Relaxed structures from a DFT study of an N vacancy near the interface of Si3N4 on the polar faces of GaN

They can include metastable forms and reference structures, such as a clean host or a free molecule. Learned potentials proposed many of the starting structures, and made any amorphous part.

A periodic cell (Ga75H21N145Si50, charge +1), relaxed in r2SCAN:
291
Lattice="11.4786 0 0 -0.4415 11.4701 0 -0.2932 -0.2245 23.9293" pbc="T T T"
N 10.177 1.26 0.422
N 0.053 6.638 0.546
N 9.196 4.437 0.675
N 1.704 0.438 0.816
N 7.014 1.975 0.774
N 3.86 2.728 0.83
N 0.779 3.579 0.839
N 6.152 4.992 0.753
N 3.071 5.784 0.849
N 2.185 8.867 0.834
N 10.563 9.647 0.789
N 4.338 11.107 0.789
N 8.324 7.369 0.897
N 5.275 8.086 0.881
N 7.447 10.409 0.967
Ga 8.751 2.518 1.256
Ga 9.255 10.99 1.307
Ga 0.426 1.687 1.356
Ga 5.712 3.179 1.405
Ga 10.966 4.882 1.427
Ga 4.763 6.267 1.414
Ga 1.808 7.039 1.376
Ga 10.161 7.851 1.356
Ga 0.866 10.195 1.401
Ga 6.561 0.287 1.458
Ga 3.387 0.916 1.451
Ga 2.605 4.098 1.469
Ga 7.855 5.569 1.474
Ga 7.008 8.626 1.538
Ga 3.932 9.35 1.494
N 0.368 1.745 3.327
N 8.807 2.514 3.261
N 10.977 4.838 3.339
N 10.114 7.852 3.304
N 9.23 10.946 3.28
N 6.55 0.202 3.396
N 3.484 0.954 3.396
N 5.668 3.264 3.36
N 2.582 4.008 3.404
N 7.884 5.557 3.381
N 4.825 6.321 3.378
N 1.703 7.095 3.35
N 7.016 8.618 3.437
N 3.922 9.37 3.407
N 0.828 10.131 3.363
Ga 1.693 0.458 3.995
Ga 10.103 1.243 3.988
Ga 7.024 2.003 3.966
Ga 3.913 2.739 4.027
Ga 0.814 3.512 3.999
Ga 9.221 4.274 3.988
Ga 6.108 5.033 4.022
Ga 3.034 5.811 3.99
Ga -0.042 6.607 4.02
Ga 8.359 7.342 4.019
Ga 2.134 8.867 4.025
Ga 10.541 9.655 3.974
Ga 7.469 10.43 4.004
Ga 5.241 8.088 4.053
Ga 4.355 11.164 4.053
N 10.096 1.223 5.948
N 7.012 1.987 5.928
N 0.812 3.509 5.949
N 9.218 4.274 5.932
N 3.025 5.805 5.947
N 10.531 9.648 5.929
N 1.691 0.458 5.959
N 3.907 2.742 5.973
N 6.118 5.031 5.958
N -0.064 6.583 5.961
N 8.345 7.345 5.953
N 5.232 8.096 5.983
N 2.133 8.876 5.967
N 7.458 10.413 5.951
N 4.347 11.161 5.993
Ga 6.563 0.207 6.599
Ga 3.45 0.965 6.622
Ga 0.382 1.73 6.626
Ga 8.767 2.49 6.588
Ga 5.676 3.242 6.595
Ga 2.58 4.022 6.6
Ga 10.983 4.787 6.592
Ga 7.886 5.552 6.565
Ga 4.787 6.3 6.599
Ga 1.715 7.086 6.596
Ga 10.104 7.879 6.602
Ga 7.006 8.625 6.578
Ga 3.898 9.371 6.61
Ga 0.811 10.151 6.621
Ga 9.218 10.911 6.61
N 8.757 2.488 8.537
N 5.665 3.23 8.543
N 10.988 4.783 8.541
N 7.877 5.558 8.499
N 4.785 6.284 8.542
N 1.713 7.084 8.535
N 10.103 7.9 8.549
N 6.991 8.622 8.518
N 3.886 9.353 8.547
N 6.544 0.189 8.558
N 3.442 0.961 8.574
N 0.385 1.72 8.596
N 2.574 4.012 8.555
N 0.811 10.144 8.589
N 9.21 10.905 8.568
Ga 9.2 4.291 9.129
Ga -0.06 6.594 9.135
Ga 8.328 7.347 9.119
Ga 5.226 8.078 9.138
Ga 10.083 1.221 9.2
Ga 6.991 1.972 9.191
Ga 3.894 2.744 9.215
Ga 0.83 3.506 9.241
Ga 6.123 5.012 9.156
Ga 3.01 5.794 9.195
Ga 2.127 8.857 9.223
Ga 7.438 10.392 9.188
Ga 4.314 11.136 9.174
Ga 1.704 0.436 9.286
Ga 10.54 9.676 9.284
N 8.327 7.363 11.034
N 10.058 1.229 11.142
N 9.187 4.321 11.053
N 6.129 4.975 11.106
N 2.997 5.788 11.139
N -0.072 6.622 11.054
N 5.227 8.038 11.073
N 4.266 11.085 11.11
N 6.986 1.948 11.161
N 3.888 2.745 11.17
N 0.819 3.512 11.236
N 2.129 8.828 11.181
N 7.416 10.383 11.157
N 1.711 0.415 11.27
N 10.54 9.733 11.317
Ga 10.951 4.851 11.644
Ga 6.464 0.144 11.718
Ga 8.767 2.546 11.709
Ga 7.861 5.603 11.709
Ga 4.786 6.242 11.702
Ga 10.076 7.887 11.718
Ga 6.978 8.575 11.696
Ga 3.916 9.274 11.747
Ga 5.66 3.207 11.772
Ga 1.668 7.038 11.802
Ga 3.483 0.955 11.859
Ga 0.345 1.697 11.859
Ga 2.593 4.039 11.917
Ga 9.111 10.988 11.871
Ga 0.909 10.093 12.021
H 0.222 1.49 13.398
N 6.066 -0.031 13.548
H 3.775 1.12 13.454
N 8.944 2.918 13.566
N 10.782 5.169 13.578
N 8.063 5.74 13.63
N 4.987 6.09 13.604
N 9.969 7.79 13.614
N 6.948 8.257 13.584
N 1.391 7.096 13.721
N 4.023 8.67 13.745
N 2.939 4.243 13.794
N 8.987 -0.023 13.94
N 5.558 3.117 13.861
H -0.028 4.501 13.993
N 1.502 9.78 13.988
H 6.529 3.356 14.096
Si 9.14 4.543 14.083
Si 8.366 7.388 14.12
H 4.227 9.608 14.126
Si -0.232 6.809 14.222
Si 5.458 7.6 14.195
Si 4.542 4.628 14.343
H 0.443 2.586 14.479
Si 2.347 8.317 14.477
H 9.281 10.93 14.489
Si 5.544 1.302 14.562
Si 6.921 11.162 14.619
Si 8.812 1.685 14.733
N 0.541 3.351 15.154
N 7.215 1.355 15.281
Si 2.156 3.875 15.255
Si 0.774 10.476 15.307
N 1.445 0.67 15.608
N 10.531 10.553 15.654
N 9.207 4.299 15.754
N 8.414 7.827 15.825
N 4.612 0.425 15.917
N 3.314 2.684 15.852
N 5.644 7.649 15.917
N 6.544 10.158 15.932
N 10.078 1.791 15.957
N -0.397 6.776 15.971
N 4.693 4.786 16.079
Si 10.619 3.422 16.181
N 2.766 8.043 16.171
Si -0.195 0.657 16.345
Si 2.957 1.125 16.301
H 9.069 5.109 16.341
N 1.952 5.243 16.373
Si 7.003 8.574 16.428
Si 9.82 7.664 16.788
Si 4.317 7.944 16.901
N 1.053 9.802 16.935
Si 5.228 10.845 16.927
H 6.39 2.022 17.031
Si 4.505 3.296 16.964
Si 0.51 5.775 17.115
Si 3.444 5.373 17.185
Si 10.823 9.875 17.275
N 11.075 4.252 17.596
Si 2.398 9.141 17.641
N 4.167 9.581 17.568
N 5.674 2.322 17.702
H 6.842 6.114 17.877
N 11.162 0.076 18.017
N 2.527 1.326 17.956
N 9.435 6.613 18.096
N 4.036 6.693 18.091
N 7.109 8.771 18.149
N 6.886 0.102 18.18
N 3.482 3.981 18.188
H 1.987 0.584 18.379
H 8.945 2.16 18.446
N 0.664 6.867 18.509
Si 7.993 6.058 18.79
Si 2.649 2.726 18.938
Si 7.41 10.352 18.89
Si 5.949 1.272 19.135
N 9.731 2.23 19.095
Si 10.124 3.938 19.055
N 8.407 4.485 19.322
Si 10.652 6.657 19.311
Si 10.367 0.668 19.448
N 1.997 8.921 19.457
Si 6.513 8.143 19.709
N 8.986 10.671 19.681
Si 4.279 6.276 19.8
N 4.989 -0.053 19.959
N 1.276 3.045 19.966
N 10.982 5.097 20.031
Si 1.617 7.292 19.98
N 3.791 2.319 20.135
N 5.448 4.923 20.142
N 6.413 2.5 20.331
N 2.57 5.862 20.253
N 7.567 6.926 20.274
N 4.909 7.926 20.262
N 10.057 7.91 20.29
N 6.635 9.768 20.315
Si 7.14 4.061 20.401
N 2.127 0.311 20.538
Si 1.144 4.683 20.607
Si 4.907 3.383 20.73
Si 3.775 0.755 20.789
Si 9.865 9.527 20.751
Si 4.791 9.755 20.802
Si 1.703 10.075 20.777
N 10.979 0.986 21.148
Si 1.129 1.621 21.066
Si 8.833 7.359 21.377
N -0.002 9.918 21.359
N 0.788 7.343 21.614
H 0.351 8.264 21.706
N 3.193 9.884 21.746
Si 7.274 10.292 21.845
H -0.088 10.746 21.943
N 8.616 9.078 21.979
N 8.331 0.44 22.131
N 7.39 4.327 22.146
N 0.791 4.832 22.314
N 9.578 6.078 22.35
N 4.544 3.653 22.395
N 5.599 10.175 22.406
N 4.104 0.953 22.465
Si 9.815 1.342 22.502
N 1.696 2.315 22.541
N 10.143 3.093 22.514
H 7.554 0.96 22.561
H 5.528 6.136 22.554
Si -0.105 6.247 22.672
Si 8.98 4.424 22.835
Si 5.809 4.734 22.933
Si 3.455 2.423 23.04
Si 4.1 10.859 22.982
Si 0.411 3.371 23.053
H 1.95 8.64 23.742
H 10.261 9.417 23.697
H 7.997 7.142 23.811
H 4.993 7.901 23.79
H 6.922 10.116 23.913

A periodic cell (Ga75H21N145Si50, charge +1), relaxed in r2SCAN:
291
Lattice="11.4786 0 0 -0.4415 11.4701 0 -0.2932 -0.2245 23.9293" pbc="T T T"
H 7.242 10.341 0.008
N 10.178 1.27 0.451
N 0.053 6.652 0.531
N 9.203 4.451 0.674
N 1.708 0.458 0.826
N 7.015 1.994 0.792
N 3.865 2.741 0.837
N 0.784 3.593 0.834
N 6.15 5.008 0.763
N 2.187 8.883 0.823
N 10.559 9.664 0.774
N 4.342 11.118 0.788
N 3.074 5.799 0.852
N 8.322 7.385 0.905
N 5.281 8.103 0.884
N 7.439 10.432 0.996
Ga 8.754 2.537 1.25
Ga 10.153 7.867 1.334
Ga 9.251 10.995 1.309
Ga 3.394 0.925 1.446
Ga 0.429 1.704 1.358
Ga 5.713 3.197 1.408
Ga 10.97 4.901 1.414
Ga 4.766 6.287 1.409
Ga 1.802 7.054 1.356
Ga 0.86 10.208 1.374
Ga 6.56 0.303 1.456
Ga 2.604 4.11 1.461
Ga 7.862 5.593 1.456
Ga 7.016 8.643 1.542
Ga 3.935 9.363 1.485
N 0.369 1.758 3.33
N 8.809 2.526 3.264
N 10.979 4.85 3.333
N 1.702 7.108 3.341
N 10.116 7.865 3.298
N 0.826 10.142 3.349
N 9.231 10.956 3.288
N 6.547 0.216 3.402
N 3.485 0.965 3.397
N 5.666 3.278 3.365
N 2.581 4.02 3.402
N 7.885 5.57 3.374
N 4.824 6.335 3.377
N 7.013 8.631 3.448
N 3.919 9.383 3.404
Ga 1.693 0.466 3.979
Ga 10.103 1.254 3.98
Ga 7.025 2.015 3.954
Ga 3.91 2.749 4.018
Ga 0.813 3.525 3.989
Ga 9.222 4.287 3.974
Ga 6.11 5.048 4.01
Ga 3.031 5.825 3.973
Ga -0.042 6.62 4.005
Ga 8.361 7.355 4.005
Ga 5.238 8.102 4.044
Ga 2.13 8.88 4.009
Ga 10.542 9.665 3.962
Ga 7.468 10.444 3.998
Ga 4.354 11.174 4.048
N 10.098 1.231 5.946
N 7.011 1.995 5.923
N 0.811 3.516 5.947
N 9.218 4.282 5.927
N 3.02 5.816 5.937
N 8.344 7.354 5.948
N 10.532 9.658 5.926
N 1.69 0.465 5.954
N 3.903 2.749 5.97
N 6.115 5.041 5.953
N -0.064 6.592 5.954
N 5.226 8.108 5.979
N 2.129 8.887 5.96
N 7.458 10.424 5.952
N 4.344 11.169 5.993
Ga 7.885 5.56 6.546
Ga 6.561 0.216 6.586
Ga 3.445 0.973 6.612
Ga 0.382 1.736 6.614
Ga 8.766 2.495 6.57
Ga 5.674 3.248 6.575
Ga 2.579 4.032 6.583
Ga 10.983 4.797 6.575
Ga 4.782 6.311 6.578
Ga 1.714 7.099 6.582
Ga 10.105 7.888 6.584
Ga 7.001 8.634 6.56
Ga 3.891 9.381 6.6
Ga 0.81 10.16 6.611
Ga 9.219 10.92 6.598
N 8.754 2.485 8.526
N 5.661 3.228 8.529
N 2.575 4.02 8.544
N 10.988 4.788 8.534
N 7.874 5.559 8.489
N 4.776 6.292 8.525
N 1.712 7.099 8.53
N 10.103 7.907 8.537
N 6.983 8.629 8.507
N 3.876 9.361 8.544
N 6.541 0.194 8.553
N 3.434 0.965 8.574
N 0.384 1.721 8.596
N 0.809 10.153 8.59
N 9.212 10.91 8.566
Ga 9.199 4.284 9.095
Ga 6.108 5.014 9.117
Ga -0.059 6.604 9.113
Ga 8.324 7.357 9.085
Ga 5.216 8.084 9.118
Ga 10.082 1.226 9.193
Ga 6.989 1.975 9.175
Ga 3.89 2.748 9.197
Ga 0.835 3.507 9.216
Ga 3.005 5.802 9.178
Ga 2.12 8.869 9.226
Ga 7.439 10.397 9.166
Ga 4.312 11.141 9.161
Ga 1.7 0.439 9.288
Ga 10.541 9.678 9.27
N 9.186 4.299 11.028
N -0.07 6.627 11.039
N 8.321 7.367 11.003
N 10.056 1.233 11.149
N 6.105 4.97 11.065
N 2.989 5.795 11.127
N 5.209 8.043 11.058
N 7.425 10.384 11.14
N 4.268 11.088 11.103
N 6.985 1.947 11.155
N 3.881 2.745 11.159
N 0.825 3.512 11.215
N 2.114 8.847 11.2
N 1.709 0.416 11.296
N 10.54 9.727 11.318
Ga 10.956 4.846 11.575
Ga 7.842 5.591 11.604
Ga 6.471 0.135 11.701
Ga 8.756 2.539 11.704
Ga 4.779 6.243 11.682
Ga 10.069 7.881 11.695
Ga 6.963 8.58 11.656
Ga 3.907 9.282 11.747
Ga 3.491 0.958 11.84
Ga 5.653 3.206 11.752
Ga 1.67 7.049 11.795
Ga 9.122 10.979 11.845
Ga 0.347 1.71 11.86
Ga 2.593 4.045 11.9
Ga 0.888 10.099 12.062
H 0.203 1.54 13.402
N 6.103 -0.085 13.529
H 3.87 1.113 13.451
N 10.778 5.152 13.515
N 8.028 5.696 13.508
N 6.919 8.255 13.541
N 8.927 2.922 13.609
N 4.979 6.087 13.584
N 9.936 7.748 13.599
N 1.39 7.109 13.718
N 5.563 3.099 13.827
N 2.945 4.238 13.779
N 3.981 8.689 13.751
H -0.028 4.489 13.935
N 9.038 -0.043 13.971
Si 9.15 4.564 13.961
Si 8.304 7.338 14.019
H 6.538 3.322 14.053
H 4.21 9.618 14.14
N 1.384 9.779 14.099
Si -0.225 6.791 14.181
Si 5.426 7.606 14.177
Si 4.557 4.613 14.323
Si 5.52 1.247 14.52
H 0.42 2.62 14.485
Si 2.31 8.342 14.518
H 9.294 10.897 14.528
Si 6.946 11.118 14.618
Si 8.816 1.649 14.736
N 0.528 3.408 15.136
Si 2.176 3.877 15.246
N 7.215 1.324 15.252
Si 0.705 10.493 15.455
N 1.366 0.721 15.619
N 3.31 2.658 15.822
N 9.228 4.639 15.753
N 8.316 7.49 15.757
N 4.619 0.382 15.886
N -0.393 6.565 15.907
N 5.627 7.633 15.886
N 6.621 10.089 15.916
N 10.03 1.886 15.991
H 8.361 4.237 16.123
N 4.736 4.742 16.057
N 10.507 10.551 16.072
Si 10.646 3.485 16.185
N 2.748 8.061 16.203
Si 2.943 1.101 16.285
N 2.018 5.234 16.379
Si 9.464 6.443 16.413
Si 7.044 8.472 16.427
Si -0.215 0.767 16.483
Si 4.516 3.247 16.939
Si 4.33 7.922 16.894
Si 5.281 10.81 16.913
H 6.404 1.968 17.011
Si 0.59 5.762 17.126
N 1.222 9.988 17.068
Si 3.515 5.343 17.192
N 11.089 4.23 17.618
N 4.246 9.549 17.568
N 5.7 2.3 17.677
Si 2.504 9.161 17.689
Si -0.353 10.202 17.734
H 6.815 6.051 17.898
N 2.639 1.313 17.954
N 6.878 0.081 18.147
N 9.38 6.472 18.069
N 4.084 6.672 18.083
N 7.149 8.737 18.132
N -0.074 0.47 18.194
N 3.523 3.952 18.171
H 2.13 0.576 18.416
N 0.65 6.867 18.485
Si 2.68 2.714 18.939
Si 7.936 6.025 18.856
Si 7.432 10.347 18.856
Si 5.948 1.254 19.123
Si 10.096 3.945 19.085
N 9.637 2.285 19.205
H 8.629 2.27 19.284
Si 10.619 6.622 19.255
N 8.379 4.465 19.365
N 2.098 8.884 19.439
Si 10.36 0.779 19.529
N 9.019 10.723 19.531
Si 6.538 8.144 19.716
Si 4.296 6.293 19.814
Si 10.318 9.484 19.79
N 5.011 -0.051 19.956
N 1.296 3.04 19.958
N 10.99 5.097 20.017
Si 1.615 7.287 19.967
N 3.812 2.323 20.143
N 5.449 4.923 20.153
N 2.573 5.865 20.235
N 9.965 7.886 20.186
N 6.425 2.493 20.325
N 7.56 6.913 20.28
N 4.927 7.935 20.256
N 6.684 9.769 20.3
Si 7.125 4.065 20.448
N 2.181 0.329 20.539
Si 1.147 4.678 20.601
Si 4.913 3.386 20.743
Si 1.773 10.084 20.729
Si 3.816 0.765 20.808
Si 4.836 9.764 20.816
N 0.043 9.9 21.002
Si 1.163 1.616 21.075
N 11.019 0.965 21.206
Si 8.797 7.459 21.429
H -0.273 10.732 21.505
N 0.737 7.367 21.564
H 0.257 8.274 21.588
N 3.216 9.892 21.736
Si 7.333 10.151 21.893
N 8.393 0.354 22.125
N 7.385 4.329 22.172
N 0.793 4.845 22.304
N 9.589 6.083 22.321
N 8.332 8.837 22.277
N 4.552 3.661 22.404
N 5.608 10.185 22.4
H 7.58 0.878 22.47
N 4.133 0.966 22.479
Si 9.827 1.31 22.539
N 1.716 2.333 22.542
N 10.144 3.083 22.52
H 5.52 6.146 22.558
Si -0.131 6.256 22.642
Si 8.995 4.448 22.827
Si 5.809 4.75 22.947
Si 3.465 2.431 23.047
Si 0.411 3.379 23.043
Si 4.127 10.863 22.978
H 1.957 8.657 23.731
H 10.189 9.422 23.681
H 7.979 7.289 23.821
H 5.018 7.926 23.793

A periodic cell (Ga75H21N145Si50, net moment 1 μB), relaxed in r2SCAN:
291
Lattice="11.4786 0 0 -0.4415 11.4701 0 -0.2932 -0.2245 23.9293" pbc="T T T"
N 10.18 1.266 0.428
N 0.055 6.638 0.547
N 9.197 4.442 0.677
N 1.706 0.44 0.819
N 7.017 1.978 0.78
N 3.864 2.731 0.832
N 0.783 3.583 0.84
N 6.155 4.996 0.755
N 2.186 8.869 0.832
N 10.561 9.648 0.779
N 4.346 11.108 0.786
N 3.074 5.786 0.853
N 8.324 7.372 0.894
N 5.275 8.089 0.88
N 7.45 10.411 0.961
Ga 8.755 2.522 1.255
Ga 9.257 10.993 1.302
Ga 3.392 0.916 1.446
Ga 0.428 1.691 1.356
Ga 5.714 3.183 1.405
Ga 10.968 4.885 1.425
Ga 4.765 6.269 1.414
Ga 1.808 7.04 1.373
Ga 10.163 7.852 1.35
Ga 0.864 10.195 1.394
Ga 6.566 0.288 1.456
Ga 2.606 4.098 1.469
Ga 7.857 5.572 1.475
Ga 7.01 8.631 1.534
Ga 3.934 9.354 1.49
N 0.367 1.745 3.327
N 8.807 2.515 3.262
N 10.975 4.838 3.339
N 1.701 7.095 3.35
N 10.112 7.852 3.301
N 9.229 10.946 3.277
N 6.55 0.202 3.395
N 3.484 0.953 3.394
N 5.667 3.264 3.36
N 2.581 4.008 3.405
N 7.883 5.558 3.383
N 4.824 6.322 3.378
N 7.015 8.618 3.434
N 3.921 9.37 3.405
N 0.825 10.13 3.358
Ga 1.692 0.456 3.993
Ga 10.101 1.242 3.988
Ga 7.023 2.002 3.967
Ga 3.911 2.738 4.027
Ga 0.813 3.512 4
Ga 9.22 4.273 3.99
Ga 6.107 5.033 4.024
Ga 3.032 5.812 3.99
Ga -0.044 6.608 4.021
Ga 8.358 7.344 4.021
Ga 2.131 8.867 4.024
Ga 10.538 9.655 3.973
Ga 7.469 10.43 4.005
Ga 5.24 8.089 4.053
Ga 4.355 11.163 4.053
N 10.091 1.22 5.946
N 7.008 1.984 5.928
N 0.808 3.507 5.949
N 9.213 4.271 5.933
N 3.02 5.804 5.947
N 10.524 9.646 5.927
N 7.454 10.411 5.95
N 1.686 0.455 5.957
N 3.903 2.74 5.972
N 6.113 5.029 5.958
N -0.069 6.583 5.961
N 8.34 7.345 5.954
N 5.228 8.095 5.983
N 2.128 8.874 5.965
N 4.344 11.158 5.991
Ga 6.56 0.204 6.605
Ga 3.445 0.962 6.624
Ga 0.375 1.727 6.628
Ga 8.763 2.486 6.594
Ga 5.672 3.239 6.598
Ga 2.576 4.019 6.602
Ga 10.978 4.786 6.595
Ga 7.882 5.55 6.568
Ga 4.783 6.298 6.602
Ga 1.71 7.085 6.6
Ga 10.1 7.88 6.609
Ga 7.001 8.625 6.586
Ga 3.892 9.37 6.614
Ga 0.803 10.147 6.625
Ga 9.213 10.909 6.617
N 8.75 2.481 8.538
N 5.658 3.225 8.543
N 10.982 4.78 8.54
N 7.869 5.554 8.499
N 4.779 6.28 8.542
N 1.706 7.082 8.537
N 6.984 8.622 8.522
N 3.877 9.349 8.548
N 6.538 0.185 8.559
N 3.433 0.955 8.571
N 0.374 1.716 8.592
N 2.568 4.007 8.553
N 10.096 7.9 8.553
N 0.797 10.136 8.588
N 9.201 10.9 8.568
Ga 9.193 4.284 9.131
Ga -0.069 6.592 9.14
Ga 8.32 7.344 9.125
Ga 5.218 8.075 9.143
Ga 10.074 1.21 9.22
Ga 6.984 1.966 9.201
Ga 3.887 2.736 9.22
Ga 0.822 3.499 9.243
Ga 6.116 5.005 9.161
Ga 3.002 5.788 9.197
Ga 2.116 8.856 9.231
Ga 7.435 10.392 9.213
Ga 4.308 11.133 9.183
Ga 1.691 0.428 9.282
Ga 10.525 9.68 9.311
N 9.178 4.313 11.048
N 8.318 7.356 11.035
N 10.049 1.216 11.149
N 6.119 4.966 11.109
N 2.989 5.781 11.137
N -0.081 6.616 11.055
N 5.214 8.032 11.074
N 4.255 11.083 11.11
N 1.688 0.4 11.248
N 6.978 1.944 11.164
N 3.878 2.734 11.169
N 0.812 3.505 11.232
N 2.116 8.826 11.19
N 7.406 10.381 11.168
N 10.516 9.734 11.333
Ga 10.941 4.841 11.643
Ga 6.453 0.141 11.742
Ga 8.764 2.534 11.721
Ga 7.855 5.594 11.712
Ga 4.777 6.236 11.705
Ga 10.067 7.887 11.725
Ga 6.971 8.576 11.695
Ga 5.648 3.193 11.779
Ga 1.66 7.032 11.804
Ga 3.906 9.276 11.752
Ga 3.45 0.939 11.87
Ga 0.333 1.684 11.857
Ga 2.586 4.028 11.918
Ga 0.88 10.089 12.027
Ga 9.082 11.003 11.998
H 3.587 1.067 13.441
H 0.251 1.476 13.398
N 6.019 -0.027 13.565
N 8.957 2.91 13.568
N 10.778 5.155 13.569
N 8.06 5.726 13.626
N 4.976 6.085 13.604
N 9.968 7.779 13.621
N 6.939 8.241 13.576
N 1.393 7.08 13.718
N 4.008 8.671 13.747
N 2.934 4.235 13.793
N 8.945 0.002 13.868
N 5.554 3.106 13.872
H -0.035 4.486 13.988
N 1.449 9.756 14.029
H 6.527 3.353 14.094
Si 9.136 4.528 14.088
Si 8.359 7.374 14.122
H 4.218 9.609 14.128
Si -0.232 6.787 14.221
Si 5.45 7.596 14.194
Si 4.535 4.62 14.344
H 0.438 2.574 14.484
Si 2.334 8.306 14.487
Si 5.612 1.303 14.612
Si 6.953 11.153 14.571
Si 8.848 1.605 14.674
N 0.535 3.343 15.154
H 9.742 10.375 15.191
N 7.244 1.345 15.297
Si 2.149 3.866 15.254
Si 0.781 10.446 15.384
N 1.433 0.644 15.654
N 9.205 4.308 15.76
N 8.413 7.818 15.815
N 10.535 10.538 15.808
N 4.622 0.437 15.929
N 10.078 1.776 15.948
N 3.306 2.679 15.853
N 5.644 7.645 15.913
N 6.549 10.156 15.907
N -0.392 6.738 15.956
N 4.689 4.784 16.077
Si 10.602 3.408 16.179
N 2.764 8.046 16.178
Si 2.963 1.119 16.311
H 9.11 5.136 16.331
Si -0.183 0.698 16.43
N 1.956 5.233 16.371
Si 7.009 8.577 16.413
Si 9.851 7.695 16.773
Si 4.321 7.943 16.897
Si 5.244 10.844 16.91
H 6.402 2.039 17.032
Si 4.501 3.296 16.96
N 1.069 9.821 16.997
Si 0.508 5.759 17.104
Si 3.443 5.371 17.186
N 11.075 4.235 17.596
N 4.185 9.579 17.566
Si -0.585 9.838 17.626
N 5.681 2.341 17.701
Si 2.423 9.144 17.664
H 6.834 6.142 17.881
N 2.561 1.319 17.972
N -0.218 0.218 18.087
N 9.442 6.602 18.068
N 4.039 6.693 18.09
N 7.115 8.785 18.137
N 6.873 0.113 18.163
N 3.486 3.981 18.191
H 1.959 0.606 18.362
N 0.677 6.854 18.501
H 8.831 2.202 18.585
Si 7.999 6.082 18.777
Si 2.655 2.725 18.942
Si 7.405 10.374 18.87
Si 10.107 3.954 19.048
Si 5.947 1.281 19.126
N 9.677 2.27 19.15
N 8.396 4.51 19.317
Si 10.655 6.651 19.282
Si 10.362 0.727 19.461
N 2.036 8.909 19.471
Si 6.522 8.156 19.697
N 8.957 10.738 19.653
Si 4.282 6.286 19.799
N 4.997 -0.041 19.962
N 1.278 3.04 19.968
N 10.98 5.099 20.027
Si 1.619 7.288 19.979
N 3.79 2.331 20.151
N 5.449 4.935 20.15
N 6.415 2.514 20.325
N 2.575 5.861 20.255
N 7.577 6.945 20.268
N 4.919 7.933 20.257
N 10.076 7.881 20.283
N 6.636 9.782 20.299
Si 7.138 4.08 20.395
N 2.144 0.313 20.551
Si 1.14 4.681 20.6
Si 9.928 9.534 20.613
Si 4.912 3.393 20.733
Si 3.785 0.764 20.795
Si 4.809 9.763 20.8
Si 1.72 10.075 20.777
Si 1.138 1.617 21.069
N 10.986 0.991 21.163
N 0.023 9.908 21.347
Si 8.848 7.388 21.369
N 0.798 7.346 21.622
H 0.356 8.268 21.703
N 3.214 9.889 21.75
Si 7.311 10.302 21.818
N 8.659 9.11 21.922
H -0.089 10.712 21.958
N 8.34 0.455 22.133
N 7.392 4.336 22.147
N 0.792 4.834 22.311
N 4.551 3.659 22.401
N 9.579 6.09 22.355
N 5.627 10.184 22.402
N 4.119 0.96 22.472
Si 9.821 1.35 22.502
N 1.703 2.319 22.545
N 10.146 3.101 22.524
H 7.557 0.966 22.562
H 5.53 6.144 22.561
Si -0.104 6.251 22.664
Si 8.984 4.436 22.833
Si 5.815 4.741 22.934
Si 3.461 2.428 23.039
Si 4.124 10.863 22.976
Si 0.414 3.375 23.051
H 1.951 8.639 23.739
H 10.247 9.417 23.686
H 8 7.14 23.808
H 4.994 7.905 23.789
H 6.925 10.123 23.906
